Relaxed structures from a DFT study of these cases:
- HfCl4 adsorbed on a full inhibitor layer of butanal (bound by butanal → C4H7O* + ½ H2; 5.9 per nm²) on bare Mo(110)
- the reaction HfCl4 → HfCl3* + Cl* at a full inhibitor layer of butanal (bound by butanal → C4H7O* + ½ H2; 5.9 per nm²) on bare Mo(110)
- the reaction [C4H7O]* + HfCl4 → Cl* + [C4H7O]HfCl3* at a full inhibitor layer of butanal (bound by butanal → C4H7O* + ½ H2; 5.9 per nm²) on bare Mo(110)
- HfCl4 adsorbed on a full inhibitor layer of butanal (bound by butanal → C4H7O* + ½ H2; 5.9 per nm²), less one molecule per cell, on bare Mo(110)
- the reaction [C4H7O]* + HfCl4 → Cl* + [C4H7O]HfCl3* at a full inhibitor layer of butanal (bound by butanal → C4H7O* + ½ H2; 5.9 per nm²), less one molecule per cell, on bare Mo(110)

They can include metastable forms and reference structures, such as a clean host or a free molecule. Learned potentials proposed many of the starting structures, and made any amorphous part.

A slab (C32Cl4H56HfMo88O8), relaxed in r2SCAN+rVV10 with the first 44 atoms held:
189
Lattice="12.9631 0 0 -6.1003 11.8623 0 0 0 30" pbc="T T F"
Mo 6.482 0 6
Mo 9.15 0.539 6
Mo 11.819 1.078 6
Mo 1.525 1.618 6
Mo 4.194 2.157 6
Mo 6.863 2.696 6
Mo 9.532 3.235 6
Mo -0.762 3.774 6
Mo 1.906 4.314 6
Mo 4.575 4.853 6
Mo 7.244 5.392 6
Mo -3.05 5.931 6
Mo -0.381 6.47 6
Mo 2.288 7.01 6
Mo 4.957 7.549 6
Mo 7.625 8.088 6
Mo -2.669 8.627 6
Mo 0 9.166 6
Mo 2.669 9.706 6
Mo 5.338 10.245 6
Mo -4.957 10.784 6
Mo -2.288 11.323 6
Mo 0 0 8.223
Mo 2.669 0.539 8.223
Mo 5.338 1.078 8.223
Mo 8.007 1.618 8.223
Mo 10.676 2.157 8.223
Mo 0.381 2.696 8.223
Mo 3.05 3.235 8.223
Mo 5.719 3.774 8.223
Mo 8.388 4.314 8.223
Mo -1.906 4.853 8.223
Mo 0.763 5.392 8.223
Mo 3.431 5.931 8.223
Mo 6.1 6.47 8.223
Mo 8.769 7.01 8.223
Mo -1.525 7.549 8.223
Mo 1.144 8.088 8.223
Mo 3.813 8.627 8.223
Mo 6.482 9.166 8.223
Mo -3.813 9.706 8.223
Mo -1.144 10.245 8.223
Mo 1.525 10.784 8.223
Mo 4.194 11.323 8.223
Mo 4.186 2.201 10.447
Mo 4.581 4.851 10.435
Mo -2.663 8.617 10.449
Mo -0.007 9.176 10.376
Mo -4.949 10.788 10.394
Mo 6.496 0.019 10.456
Mo 9.15 0.554 10.479
Mo 11.818 1.074 10.463
Mo 1.538 1.617 10.452
Mo 6.847 2.718 10.516
Mo 9.516 3.232 10.456
Mo -0.765 3.767 10.474
Mo 1.882 4.335 10.458
Mo 7.227 5.403 10.461
Mo 9.892 5.884 10.467
Mo -0.399 6.462 10.467
Mo 2.307 7.014 10.453
Mo 4.96 7.548 10.478
Mo 7.646 8.097 10.46
Mo 2.702 9.727 10.462
Mo 5.331 10.22 10.47
Mo -2.281 11.342 10.467
Mo 3.1 3.307 12.548
Mo -1.516 7.543 12.519
Mo 1.156 8.038 12.544
Mo 1.504 10.774 12.473
Mo -0.001 0.05 12.606
Mo 2.632 0.476 12.563
Mo 10.662 2.116 12.564
Mo -1.859 4.771 12.631
Mo 3.445 5.918 12.617
Mo 6.091 6.515 12.576
Mo 8.86 6.968 12.623
Mo 6.649 9.066 12.613
Mo -1.101 10.22 12.577
Mo 7.957 1.609 12.721
Mo 0.357 2.678 12.709
Mo 5.785 3.859 12.743
Mo 8.38 4.265 12.75
Mo 0.783 5.42 12.683
Mo -3.744 9.746 12.654
Mo 5.346 1.033 12.753
Mo 3.725 8.633 12.824
Mo 4.37 11.282 12.808
O 7.943 0.106 14.214
O -0.186 4.268 14.207
O 10.547 0.92 14.346
O 3.529 7.232 14.346
O -3.605 8.479 14.263
H -0.027 10.348 14.344
Cl 3.541 1.85 14.443
H 7.72 6.822 14.488
C 1.115 6.954 14.517
C 2.287 7.809 14.549
C 7.069 7.751 14.468
C 8.03 8.889 14.473
O 3.95 10.011 14.45
C -0.507 11.377 14.519
C 11.755 0.27 14.557
C 6.664 0.497 14.571
C 0.001 1.09 14.648
H 1.473 5.916 14.709
H -0.364 2.119 14.806
C 8.335 3.368 14.83
C 7.13 4.162 14.796
O 5.878 3.55 14.927
H 8.188 2.316 15.081
H -0.348 8.357 15.201
H 9.677 4.983 15.253
H 7.166 5.141 15.277
H -0.853 6.694 15.318
H 2.285 8.603 15.284
H 7.938 9.594 15.301
H 5.58 11.335 15.29
H 6.653 1.18 15.414
H 10.387 3.383 15.402
C 0.21 4.097 15.534
C 0.005 7.357 15.474
H -2.374 10.907 15.521
H 1.195 3.651 15.63
C 9.486 3.962 15.617
H -4.613 11.68 15.604
H 5.48 6.907 15.685
C 6.214 7.716 15.731
H 5.631 8.638 15.747
C 3.639 10.36 15.724
C 0.893 0.708 15.835
C -1.383 11.307 15.766
H 3.413 11.417 15.829
H 1.618 1.505 16.001
H 4.566 0.457 16.13
Cl 3.457 5.036 16.189
H -1.484 4.95 16.311
C -0.561 4.446 16.557
H 3.805 8.494 16.721
H -0.927 9.436 16.772
C 3.596 9.557 16.799
Hf 5.107 3.441 16.918
C 0.45 7.349 16.938
C -0.743 10.499 16.893
H 0.337 10.666 16.933
H 7.664 6.705 17.007
C 7.052 7.611 17.002
C 0.094 0.493 17.126
C 9.229 4.008 17.126
H 1.099 8.201 17.148
H 7.728 8.463 17.111
H 6.404 11.414 17.118
H 1.008 6.442 17.166
H -0.632 1.299 17.267
H 8.243 4.413 17.354
Cl 6.775 1.83 17.64
O 3.766 2.234 17.565
H 9.273 3.011 17.564
H 9.956 4.642 17.635
H -0.405 7.412 17.615
H 2.994 0.355 17.768
H 1.318 2.809 17.882
H 6.41 7.571 17.883
H -1.151 10.804 17.859
H 0.753 0.481 17.996
C -0.332 4.208 18.014
H 3.109 11.168 18.107
H 1.812 4.454 18.232
C 3.272 10.086 18.159
C 3.383 1.2 18.334
H -1.099 3.494 18.345
C 1.039 3.711 18.425
H 2.327 9.651 18.51
H -0.573 5.132 18.551
Cl 5.761 4.889 18.658
H 5.317 10.193 18.894
C 4.359 9.755 19.183
H 4.498 8.674 19.265
H 1.055 3.467 19.488
C 3.435 1.178 19.663
H -3.429 11.063 19.798
H 3.823 2.048 20.188
H 4.095 10.135 20.171
C 2.936 0.025 20.469
H 0.895 0.724 20.709
H -2.363 11.514 21.117
C 1.729 0.397 21.333
H -4.704 11.412 21.934
H 1.976 1.216 22.012

A slab (C32H56Mo88O8), relaxed in r2SCAN+rVV10 with the first 44 atoms held:
184
Lattice="12.9631 0 0 -6.1003 11.8623 0 0 0 27.5" pbc="T T F"
Mo 6.482 0 6
Mo 9.15 0.539 6
Mo 11.819 1.078 6
Mo 1.525 1.618 6
Mo 4.194 2.157 6
Mo 6.863 2.696 6
Mo 9.532 3.235 6
Mo -0.762 3.774 6
Mo 1.906 4.314 6
Mo 4.575 4.853 6
Mo 7.244 5.392 6
Mo -3.05 5.931 6
Mo -0.381 6.47 6
Mo 2.288 7.01 6
Mo 4.957 7.549 6
Mo 7.625 8.088 6
Mo -2.669 8.627 6
Mo 0 9.166 6
Mo 2.669 9.706 6
Mo 5.338 10.245 6
Mo -4.957 10.784 6
Mo -2.288 11.323 6
Mo 0 0 8.223
Mo 2.669 0.539 8.223
Mo 5.338 1.078 8.223
Mo 8.007 1.618 8.223
Mo 10.676 2.157 8.223
Mo 0.381 2.696 8.223
Mo 3.05 3.235 8.223
Mo 5.719 3.774 8.223
Mo 8.388 4.314 8.223
Mo -1.906 4.853 8.223
Mo 0.763 5.392 8.223
Mo 3.431 5.931 8.223
Mo 6.1 6.47 8.223
Mo 8.769 7.01 8.223
Mo -1.525 7.549 8.223
Mo 1.144 8.088 8.223
Mo 3.813 8.627 8.223
Mo 6.482 9.166 8.223
Mo -3.813 9.706 8.223
Mo -1.144 10.245 8.223
Mo 1.525 10.784 8.223
Mo 4.194 11.323 8.223
Mo 1.522 1.591 10.427
Mo 4.18 2.166 10.429
Mo 9.543 3.23 10.382
Mo 9.899 5.91 10.422
Mo 2.294 7.027 10.439
Mo -2.649 8.614 10.445
Mo 0.005 9.187 10.407
Mo -4.959 10.765 10.411
Mo 6.473 0.001 10.467
Mo 9.131 0.522 10.492
Mo 11.819 1.067 10.456
Mo 6.866 2.69 10.511
Mo -0.752 3.769 10.467
Mo 1.901 4.311 10.471
Mo 4.601 4.853 10.494
Mo 7.25 5.39 10.497
Mo -0.377 6.46 10.474
Mo 4.964 7.555 10.493
Mo 7.643 8.097 10.459
Mo 2.677 9.725 10.467
Mo 5.322 10.231 10.459
Mo -2.303 11.319 10.456
Mo 2.662 0.53 12.538
Mo 10.632 2.151 12.528
Mo -1.508 7.535 12.508
Mo -0.027 0.084 12.597
Mo 7.964 1.761 12.624
Mo 2.964 3.153 12.573
Mo -1.915 4.759 12.64
Mo 3.421 5.94 12.613
Mo 8.819 6.997 12.636
Mo 1.148 8.032 12.61
Mo 6.546 9.113 12.643
Mo -1.152 10.199 12.594
Mo 5.259 1.072 12.703
Mo 0.408 2.68 12.739
Mo 5.572 3.817 12.708
Mo 8.531 4.318 12.684
Mo 0.77 5.439 12.68
Mo 6.26 6.538 12.693
Mo 3.769 8.568 12.71
Mo -3.822 9.647 12.693
Mo 1.521 10.732 12.667
Mo 4.246 11.363 12.743
O 7.081 0.466 14.04
O 3.856 4.331 14.061
O -0.355 4.336 14.157
O 10.471 0.941 14.301
O 6.264 5.115 14.276
O 3.636 7.2 14.335
O 3.04 10.506 14.275
O -3.854 8.336 14.363
C 11.675 0.295 14.532
H -0.511 10.467 14.481
C -0.112 1.179 14.588
C 7.582 4.785 14.612
C 1.2 6.974 14.621
C 2.403 7.79 14.576
C 7.924 9.004 14.621
C -1.122 11.444 14.588
C 5.89 0.674 14.733
H 6.819 2.867 14.663
C 7.81 3.342 14.681
C 6.676 8.243 14.723
H -0.531 2.184 14.764
H 1.468 5.914 14.814
H 6.922 7.182 14.867
H 2.471 8.597 15.298
H -2.971 10.609 15.265
H 5.523 11.385 15.297
C 3.818 4.357 15.433
H 8.015 5.432 15.378
H -0.04 8.544 15.366
H -4.914 9.804 15.354
C -0.198 4.277 15.517
H -0.778 6.969 15.488
H 4.722 8.834 15.505
H -4.81 11.716 15.504
H 5.963 1.313 15.609
H 1.74 1.539 15.557
H 3.733 2.312 15.582
C 0.171 7.5 15.615
C 3.01 10.81 15.597
C -2.197 11.283 15.638
C 0.895 0.855 15.674
H 8.785 1.73 15.715
H 3.422 0.384 15.807
H 0.788 3.921 15.82
H 3.867 5.361 15.838
C 8.608 2.798 15.853
H 9.598 3.258 15.899
C 5.743 8.693 15.85
H -2.098 4.974 16.007
H 0.978 10.476 15.958
H 3.968 11.083 16.016
C 3.738 3.24 16.149
H 6.084 9.668 16.221
C -1.148 4.604 16.389
C 1.936 10.75 16.385
H 5.443 6.706 16.628
H -1.218 9.762 16.846
C 5.743 7.689 16.999
C -1.674 10.746 16.97
C 0.345 0.953 17.096
H 6.826 2.615 17.083
C 0.661 7.408 17.059
H 12.466 0.273 17.25
C 7.84 3.021 17.159
H 1.543 8.036 17.208
H -0.006 1.964 17.309
H 0.938 6.381 17.307
H 7.736 4.085 17.39
H 6.741 7.59 17.435
H -0.926 11.414 17.401
C 3.662 3.154 17.637
H -2.493 10.645 17.687
H 1.113 0.696 17.832
H -0.106 7.734 17.766
H 5.05 7.98 17.792
C 1.96 11.091 17.843
H 9.859 0.442 17.894
H 2.727 2.647 17.912
C -0.951 4.527 17.869
H 7.38 0.074 18.014
H 4.456 2.484 17.993
H 8.331 2.534 18.004
H 0.055 4.146 18.079
H 2.959 5.166 18.058
H 10.927 2.664 18.173
H 4.709 4.979 18.159
H -0.986 5.538 18.29
H 4.029 10.607 18.3
C 3.757 4.486 18.366
H 1.525 10.26 18.414
C 3.329 11.44 18.408
H 9.97 4.115 18.454
C 10.96 3.677 18.578
H 3.677 4.344 19.445
H 3.258 11.684 19.469
H -1.794 3.614 19.648

A slab (C32Cl4H56HfMo88O8), relaxed in r2SCAN+rVV10 with the first 44 atoms held:
189
Lattice="12.9631 0 0 -6.1003 11.8623 0 0 0 30" pbc="T T F"
Mo 6.482 0 6
Mo 9.15 0.539 6
Mo 11.819 1.078 6
Mo 1.525 1.618 6
Mo 4.194 2.157 6
Mo 6.863 2.696 6
Mo 9.532 3.235 6
Mo -0.762 3.774 6
Mo 1.906 4.314 6
Mo 4.575 4.853 6
Mo 7.244 5.392 6
Mo -3.05 5.931 6
Mo -0.381 6.47 6
Mo 2.288 7.01 6
Mo 4.957 7.549 6
Mo 7.625 8.088 6
Mo -2.669 8.627 6
Mo 0 9.166 6
Mo 2.669 9.706 6
Mo 5.338 10.245 6
Mo -4.957 10.784 6
Mo -2.288 11.323 6
Mo 0 0 8.223
Mo 2.669 0.539 8.223
Mo 5.338 1.078 8.223
Mo 8.007 1.618 8.223
Mo 10.676 2.157 8.223
Mo 0.381 2.696 8.223
Mo 3.05 3.235 8.223
Mo 5.719 3.774 8.223
Mo 8.388 4.314 8.223
Mo -1.906 4.853 8.223
Mo 0.763 5.392 8.223
Mo 3.431 5.931 8.223
Mo 6.1 6.47 8.223
Mo 8.769 7.01 8.223
Mo -1.525 7.549 8.223
Mo 1.144 8.088 8.223
Mo 3.813 8.627 8.223
Mo 6.482 9.166 8.223
Mo -3.813 9.706 8.223
Mo -1.144 10.245 8.223
Mo 1.525 10.784 8.223
Mo 4.194 11.323 8.223
Mo 4.176 2.155 10.407
Mo 9.541 3.228 10.39
Mo 9.887 5.91 10.424
Mo 2.302 7.02 10.449
Mo -2.655 8.615 10.442
Mo 0.008 9.187 10.401
Mo -4.96 10.777 10.419
Mo 0.378 11.86 10.448
Mo 9.131 0.522 10.485
Mo 11.829 1.069 10.463
Mo 1.543 1.618 10.473
Mo 6.864 2.698 10.504
Mo -0.754 3.769 10.464
Mo 1.887 4.296 10.464
Mo 4.58 4.836 10.471
Mo 7.246 5.396 10.487
Mo -0.379 6.461 10.472
Mo 4.971 7.552 10.49
Mo 7.637 8.103 10.462
Mo 2.684 9.721 10.47
Mo 5.321 10.226 10.464
Mo -2.304 11.323 10.455
Mo 10.629 2.15 12.533
Mo 3.379 5.928 12.524
Mo -1.522 7.54 12.508
Mo -0.027 0.075 12.62
Mo 2.695 0.526 12.55
Mo 5.299 1.076 12.645
Mo 7.964 1.751 12.632
Mo 5.575 3.786 12.607
Mo -1.928 4.767 12.621
Mo 8.79 6.978 12.616
Mo 1.129 8.026 12.63
Mo 6.534 9.105 12.642
Mo -1.144 10.19 12.558
Mo 0.382 2.681 12.723
Mo 3.062 3.245 12.739
Mo 8.513 4.31 12.697
Mo 0.771 5.444 12.677
Mo 6.222 6.503 12.686
Mo -3.825 9.636 12.687
Mo 1.534 10.724 12.665
Mo 4.255 11.366 12.742
Mo 3.7 8.617 12.761
O 7.058 0.436 14.053
O -0.371 4.355 14.117
O 6.12 5.038 14.246
O 10.437 0.948 14.303
O 3.654 7.069 14.288
O -3.842 8.323 14.331
O 3.073 10.44 14.255
C 11.644 0.307 14.538
H -0.724 10.474 14.472
C -1.225 11.519 14.49
C -0.126 1.165 14.631
H 6.765 2.809 14.638
C 7.448 4.744 14.599
C 1.219 6.943 14.61
C 2.46 7.712 14.573
C 7.924 8.985 14.585
C 5.855 0.668 14.703
H -0.52 2.195 14.723
C 7.739 3.313 14.667
C 6.693 8.187 14.694
H 1.471 5.879 14.804
H 6.985 7.129 14.801
H -3.359 11.408 14.779
Cl 3.15 3.461 15.132
H 2.579 8.484 15.331
H -4.922 9.777 15.327
H 5.483 11.397 15.302
H -2.417 5.011 15.45
H 7.849 5.4 15.375
H -0.779 7.033 15.428
H 0.056 8.561 15.387
C -2.435 11.54 15.384
C -0.452 4.379 15.492
H 5.878 1.346 15.552
C 0.197 7.499 15.6
C 2.993 10.747 15.582
H 8.667 1.706 15.73
H 1.64 1.475 15.81
C 8.553 2.787 15.838
H 9.568 3.186 15.827
H 4.855 8.11 15.825
H 0.952 10.4 15.82
H 3.588 0.662 15.851
C 0.729 0.879 15.858
C 5.846 8.555 15.907
H 5.708 9.64 15.935
H -5.067 11.691 15.852
H 0.474 4.097 15.988
H -2.441 9.449 15.966
H 3.929 11.044 16.035
C -1.586 4.717 16.098
C 1.876 10.699 16.304
C -2.401 10.434 16.437
H -1.48 10.502 17.023
C 0.627 7.328 17.054
H -3.242 10.523 17.129
C -0.001 1.167 17.171
H -0.354 2.2 17.209
H 6.842 2.695 17.167
C 7.864 3.091 17.17
H 6.605 7.003 17.218
H 1.575 7.839 17.234
C 6.524 8.094 17.198
H 12.09 0.52 17.297
H 0.767 6.275 17.308
H 7.534 8.505 17.282
H 7.793 4.165 17.362
H 9.339 5.969 17.447
H 3.831 6.236 17.404
C -1.826 4.766 17.57
H -2.162 6.914 17.69
H -0.11 7.752 17.74
C 1.779 11.118 17.735
H 7.126 0.052 17.802
H 9.576 0.603 17.819
H 10.599 3.861 17.88
H 0.661 1.003 18.026
H 8.392 2.636 18.011
C -2.662 5.984 17.964
H -0.875 4.754 18.112
H 5.959 8.397 18.082
H 1.361 10.292 18.325
Cl 4.487 1.181 18.423
C 4.008 5.955 18.439
H 3.307 8.503 18.388
H 3.844 10.829 18.364
C 3.076 11.607 18.364
O 4.383 4.655 18.591
H -2.858 5.999 19.037
H 9.012 0.053 19.397
C 3.487 8.203 19.426
C 3.892 6.771 19.484
Hf 4.72 3.141 19.655
H 4.316 8.824 19.787
H 1.383 7.954 19.906
C 2.258 8.478 20.294
H 2.034 9.545 20.337
H 4.099 6.363 20.472
Cl 6.82 3.342 20.628
Cl 3.126 3.19 21.331
H 2.427 8.132 21.316

A slab (C32H56Mo88O8), relaxed in r2SCAN+rVV10 with the first 44 atoms held:
184
Lattice="12.9631 0 0 -6.1003 11.8623 0 0 0 27.5" pbc="T T F"
Mo 6.482 0 6
Mo 9.15 0.539 6
Mo 11.819 1.078 6
Mo 1.525 1.618 6
Mo 4.194 2.157 6
Mo 6.863 2.696 6
Mo 9.532 3.235 6
Mo -0.762 3.774 6
Mo 1.906 4.314 6
Mo 4.575 4.853 6
Mo 7.244 5.392 6
Mo -3.05 5.931 6
Mo -0.381 6.47 6
Mo 2.288 7.01 6
Mo 4.957 7.549 6
Mo 7.625 8.088 6
Mo -2.669 8.627 6
Mo 0 9.166 6
Mo 2.669 9.706 6
Mo 5.338 10.245 6
Mo -4.957 10.784 6
Mo -2.288 11.323 6
Mo 0 0 8.223
Mo 2.669 0.539 8.223
Mo 5.338 1.078 8.223
Mo 8.007 1.618 8.223
Mo 10.676 2.157 8.223
Mo 0.381 2.696 8.223
Mo 3.05 3.235 8.223
Mo 5.719 3.774 8.223
Mo 8.388 4.314 8.223
Mo -1.906 4.853 8.223
Mo 0.763 5.392 8.223
Mo 3.431 5.931 8.223
Mo 6.1 6.47 8.223
Mo 8.769 7.01 8.223
Mo -1.525 7.549 8.223
Mo 1.144 8.088 8.223
Mo 3.813 8.627 8.223
Mo 6.482 9.166 8.223
Mo -3.813 9.706 8.223
Mo -1.144 10.245 8.223
Mo 1.525 10.784 8.223
Mo 4.194 11.323 8.223
Mo 4.176 2.152 10.402
Mo 9.541 3.231 10.391
Mo 9.886 5.912 10.426
Mo 2.3 7.019 10.445
Mo -2.657 8.616 10.447
Mo 0.006 9.187 10.403
Mo -4.96 10.778 10.42
Mo 0.38 11.859 10.45
Mo 9.132 0.522 10.485
Mo 11.827 1.07 10.463
Mo 1.546 1.62 10.473
Mo 6.867 2.699 10.499
Mo -0.755 3.772 10.463
Mo 1.883 4.293 10.462
Mo 4.575 4.828 10.471
Mo 7.247 5.397 10.487
Mo -0.38 6.464 10.472
Mo 4.974 7.553 10.489
Mo 7.638 8.103 10.463
Mo 2.684 9.722 10.471
Mo 5.323 10.228 10.461
Mo -2.304 11.32 10.457
Mo 2.694 0.52 12.544
Mo 10.622 2.147 12.535
Mo 3.372 5.919 12.509
Mo -1.521 7.542 12.512
Mo -0.033 0.078 12.623
Mo 5.301 1.082 12.635
Mo 7.967 1.754 12.63
Mo 5.586 3.786 12.594
Mo -1.926 4.774 12.62
Mo 8.786 6.981 12.623
Mo 1.128 8.028 12.632
Mo 6.533 9.114 12.637
Mo -1.146 10.192 12.567
Mo 0.378 2.687 12.711
Mo 8.508 4.313 12.7
Mo 0.774 5.441 12.68
Mo 6.221 6.5 12.686
Mo 3.71 8.614 12.74
Mo -3.827 9.63 12.696
Mo 1.529 10.722 12.667
Mo 4.255 11.366 12.746
Mo 3.059 3.236 12.801
O 7.076 0.439 14.055
O -0.37 4.356 14.117
O 10.43 0.94 14.308
O 6.099 5.034 14.254
O 3.671 7.06 14.269
O 3.058 10.455 14.257
O -3.868 8.326 14.352
C 11.646 0.315 14.544
H -0.756 10.492 14.497
C -1.225 11.549 14.493
C -0.145 1.205 14.618
H 6.774 2.811 14.641
C 7.433 4.753 14.605
C 1.233 6.955 14.608
C 2.481 7.711 14.556
C 7.905 8.988 14.614
C 5.871 0.688 14.694
H -0.574 2.22 14.7
C 7.74 3.327 14.677
C 6.658 8.218 14.698
O 3.173 3.277 14.765
H 1.477 5.88 14.77
H 6.916 7.151 14.799
H -3.355 11.468 14.794
H 2.603 8.481 15.315
H 5.499 11.41 15.315
H 7.83 5.418 15.376
H -4.936 9.785 15.351
C -2.431 11.629 15.389
H 5.902 1.367 15.542
C -0.442 4.391 15.49
H -2.402 5.033 15.45
H -0.726 7.048 15.516
H 0.137 8.563 15.497
H 4.708 8.528 15.618
C 2.994 10.728 15.589
H 1.629 1.603 15.746
H 8.681 1.723 15.731
H 3.627 5.069 15.657
C 0.265 7.49 15.661
H 3.601 0.78 15.795
C 0.742 0.971 15.831
C 8.564 2.803 15.843
H 9.578 3.205 15.822
C 3.39 4.019 15.848
H 0.943 10.453 15.835
H -5.01 11.798 15.831
C 5.763 8.608 15.872
H 0.483 4.107 15.989
H 3.947 10.962 16.044
C -1.57 4.741 16.098
H -2.416 9.578 16.093
H 5.95 9.66 16.12
C 1.882 10.689 16.323
C -2.404 10.59 16.507
H 5.831 6.689 16.866
C 3.355 3.547 17.104
C 0.769 7.24 17.081
C 6.051 7.736 17.093
H -1.499 10.707 17.11
C 0.031 1.245 17.157
H -0.365 2.262 17.193
H 6.86 2.725 17.197
C 7.888 3.102 17.184
H 1.728 7.739 17.244
H -3.266 10.699 17.17
H 12.154 0.561 17.307
H 3.137 2.493 17.272
H 0.922 6.173 17.255
H 7.834 4.175 17.384
H 9.385 6.047 17.43
H 7.104 7.805 17.382
C -1.802 4.814 17.57
H -2.098 6.969 17.66
H 0.067 7.613 17.832
C 1.823 11.008 17.782
H 9.697 0.384 17.945
H 10.607 3.923 17.895
C -2.615 6.053 17.948
H 1.118 11.839 17.923
H 0.715 1.12 18
H 8.426 2.632 18.011
H 3.728 5.442 17.989
H 5.443 8.03 17.952
H -0.85 4.794 18.108
C 3.601 4.401 18.305
H 1.372 10.161 18.317
H 3.871 10.547 18.343
C 3.155 11.369 18.424
H 4.544 4.11 18.788
H 1.528 4.635 18.913
H -2.809 6.088 19.021
C 2.477 4.299 19.336
H 3.024 11.595 19.483
H 2.343 3.264 19.66
H 2.688 4.904 20.221
